Relaxed structures: Im-3m Li(110) on Fdd2 Y3Ge5(010)

9 cells of Li(110) on 2 of Y3Ge5(010), with [1-13] along [100]; the film is strained by +3.7% and −1.2% in the plane and −1.3% along its normal. The learned potential PET-MAD placed the film on the substrate, for up to three pairs of terminations. DFT then relaxed up to 6 Å on each side of the interface, with the rest of the substrate held and the rest of the film rigid, and the same atoms of each slab alone.

The interface (Ge30Li45Y18), relaxed in r2SCAN+rVV10:
93
Lattice="5.7444 0 0 0 13.6906 0 0 0 38.4" pbc="T T F"
Ge 0.195 5.75 7.632
Ge 3.067 12.596 7.632
Ge 2.785 1.303 7.761
Ge 5.658 8.149 7.761
Y 0.028 0.097 7.929
Y 2.9 6.943 7.929
Ge 4.243 4.589 9.046
Ge 1.371 11.434 9.046
Y 1.488 3.541 9.22
Y 4.361 10.387 9.22
Ge 4.549 2.187 9.478
Ge 1.677 9.032 9.478
Y 2.895 0.012 10.688
Ge 2.914 6.042 10.7
Y 0.023 6.857 10.688
Ge 0.042 12.887 10.7
Ge 1.068 2.108 11.741
Ge 3.94 8.953 11.741
Y 4.229 3.51 12.112
Y 1.357 10.356 12.112
Ge 1.431 4.587 12.159
Ge 4.303 11.432 12.159
Ge 2.867 1.181 13.471
Ge 5.739 8.026 13.471
Y 5.665 0.102 13.55
Y 2.793 6.947 13.55
Ge 5.398 5.548 13.866
Ge 2.526 12.394 13.866
Y 1.413 3.425 14.927
Ge 1.433 9.459 14.978
Y 4.314 10.264 14.971
Ge 4.259 2.579 15.061
Ge 3.183 5.56 16.146
Ge 0.317 12.401 16.061
Ge 0.138 1.226 16.437
Y 2.938 0.09 16.454
Y 0.129 6.904 16.479
Ge 2.919 8.037 16.47
Ge 1.529 4.385 17.767
Y 1.489 10.346 17.795
Ge 4.302 11.46 17.835
Y 4.391 3.438 17.903
Ge 4.613 9.036 18.237
Y 5.707 0.021 19.011
Y 3.015 6.689 19.056
Ge 2.871 1.232 19.305
Ge 0.13 5.712 19.357
Ge 2.625 12.457 19.605
Li 1.568 3.364 20.194
Li 0.204 8.12 20.426
Li 3.676 10.097 20.534
Li 0.935 11.234 21.176
Li 4.259 2.181 21.357
Li 4.615 4.976 21.382
Li 1.554 0.714 21.597
Li 1.521 5.784 21.671
Li 4.003 12.936 21.683
Li 3.967 7.469 23.019
Li 1.521 8.962 23.271
Li 0.352 3.081 23.612
Li 4.758 10.525 23.622
Li 3.286 4.506 23.796
Li 2.169 12.051 23.808
Li 5.515 13.677 23.816
Li 2.935 1.453 23.984
Li 0.629 6.173 24.109
Li 1.187 0.719 26.188
Li 4.378 2.24 26.188
Li 1.825 3.761 26.188
Li 5.017 5.282 26.188
Li 2.463 6.804 26.188
Li 5.655 8.325 26.188
Li 3.102 9.846 26.188
Li 0.549 11.367 26.188
Li 3.74 12.888 26.188
Li 2.788 1.469 28.581
Li 0.235 2.99 28.581
Li 3.426 4.511 28.581
Li 0.873 6.033 28.581
Li 4.065 7.554 28.581
Li 1.512 9.075 28.581
Li 4.703 10.596 28.581
Li 2.15 12.117 28.581
Li 5.341 13.639 28.581
Li 1.188 0.713 30.921
Li 4.38 2.234 30.921
Li 1.827 3.755 30.921
Li 5.018 5.277 30.921
Li 2.465 6.798 30.921
Li 5.656 8.319 30.921
Li 3.103 9.84 30.921
Li 0.55 11.361 30.921
Li 3.741 12.882 30.921

The strained slab of Im-3m Li(110) alone (Li45), relaxed in r2SCAN+rVV10:
45
Lattice="5.7444 0 0 0 13.6906 0 0 0 23.04" pbc="T T F"
Li 1.189 0.696 6.79
Li 4.38 2.217 6.79
Li 1.827 3.739 6.79
Li 5.018 5.26 6.79
Li 2.465 6.781 6.79
Li 5.657 8.302 6.79
Li 3.104 9.823 6.79
Li 0.55 11.345 6.79
Li 3.742 12.866 6.79
Li 2.787 1.454 9.129
Li 0.234 2.975 9.129
Li 3.426 4.497 9.129
Li 0.873 6.018 9.129
Li 4.064 7.539 9.129
Li 1.511 9.06 9.129
Li 4.702 10.581 9.129
Li 2.149 12.102 9.129
Li 5.34 13.624 9.129
Li 1.188 0.701 11.517
Li 4.38 2.222 11.517
Li 1.827 3.743 11.517
Li 5.018 5.264 11.517
Li 2.465 6.786 11.517
Li 5.656 8.307 11.517
Li 3.103 9.828 11.517
Li 0.55 11.349 11.517
Li 3.741 12.87 11.517
Li 2.789 1.451 13.909
Li 0.236 2.972 13.909
Li 3.428 4.493 13.909
Li 0.875 6.015 13.909
Li 4.066 7.536 13.909
Li 1.513 9.057 13.909
Li 4.704 10.578 13.909
Li 2.151 12.099 13.909
Li 5.343 13.62 13.909
Li 1.19 0.695 16.25
Li 4.381 2.216 16.25
Li 1.828 3.737 16.25
Li 5.019 5.258 16.25
Li 2.466 6.78 16.25
Li 5.657 8.301 16.25
Li 3.104 9.822 16.25
Li 0.551 11.343 16.25
Li 3.743 12.864 16.25

The interface (Ge30Li45Y18), relaxed in r2SCAN+rVV10:
93
Lattice="5.7444 0 0 0 13.6906 0 0 0 38.4" pbc="T T F"
Ge 1.468 2.582 7.561
Ge 4.341 9.428 7.561
Y 4.356 3.27 7.805
Y 1.484 10.115 7.805
Ge 0.234 5.563 8.617
Ge 3.107 12.409 8.617
Y 0.058 0.102 9.058
Ge 2.834 1.153 9.054
Y 2.93 6.947 9.058
Ge 5.706 7.998 9.054
Ge 4.337 4.604 10.418
Ge 1.464 11.449 10.418
Y 1.511 3.538 10.489
Y 4.384 10.383 10.489
Ge 4.619 2.115 10.809
Ge 1.746 8.96 10.809
Ge 2.857 6.072 11.889
Y 5.718 6.843 11.922
Ge 5.73 12.918 11.889
Y 2.846 13.688 11.922
Ge 1.09 2.126 13.023
Ge 3.962 8.971 13.023
Y 4.229 3.524 13.339
Y 1.357 10.369 13.339
Ge 1.431 4.604 13.419
Ge 4.303 11.449 13.419
Ge 0.005 8.039 14.689
Y 5.663 0.093 14.813
Ge 2.863 1.181 14.761
Y 2.802 6.933 14.758
Ge 5.413 5.538 15.086
Ge 2.518 12.377 15.195
Ge 1.462 9.524 16.177
Ge 4.304 2.655 16.271
Y 1.425 3.429 16.259
Y 4.352 10.281 16.26
Ge 3.18 5.566 17.331
Ge 0.336 12.415 17.408
Y 0.079 6.989 17.538
Y 2.951 0.128 17.734
Ge 2.88 8.025 17.671
Ge 5.704 1.186 17.817
Ge 1.321 4.841 19.036
Y 1.55 10.284 18.969
Y 4.316 3.568 19.079
Ge 4.304 11.439 19.22
Ge 1.566 2.387 19.444
Ge 4.596 8.976 19.42
Li 2.989 6.703 19.948
Li 0.14 13.354 20.062
Li 0.165 7.226 21.02
Li 2.782 1.396 21.381
Li 3.098 12.249 21.405
Li 1.579 4.34 21.483
Li 5.717 1.924 21.59
Li 3.145 9.091 21.618
Li 5.615 10.716 21.551
Li 3.807 3.765 23.278
Li 1.247 13.178 23.544
Li 2.778 6.82 23.576
Li 4.079 0.808 23.842
Li 0.154 5.572 23.813
Li 5.32 8.55 23.78
Li 1.953 10.185 23.807
Li 1.103 2.631 24.018
Li 4.516 11.519 24.022
Li 5.638 0.204 26.228
Li 2.447 1.725 26.228
Li 5 3.246 26.228
Li 1.808 4.767 26.228
Li 4.362 6.288 26.228
Li 1.17 7.81 26.228
Li 3.723 9.331 26.228
Li 0.532 10.852 26.228
Li 3.085 12.373 26.228
Li 4.048 0.975 28.621
Li 0.857 2.496 28.621
Li 3.41 4.017 28.621
Li 0.218 5.538 28.621
Li 2.771 7.059 28.621
Li 5.324 8.581 28.621
Li 2.133 10.102 28.621
Li 4.686 11.623 28.621
Li 1.495 13.144 28.621
Li 5.639 0.21 30.961
Li 2.448 1.731 30.961
Li 5.001 3.252 30.961
Li 1.81 4.773 30.961
Li 4.363 6.295 30.961
Li 1.171 7.816 30.961
Li 3.725 9.337 30.961
Li 0.533 10.858 30.961
Li 3.086 12.379 30.961
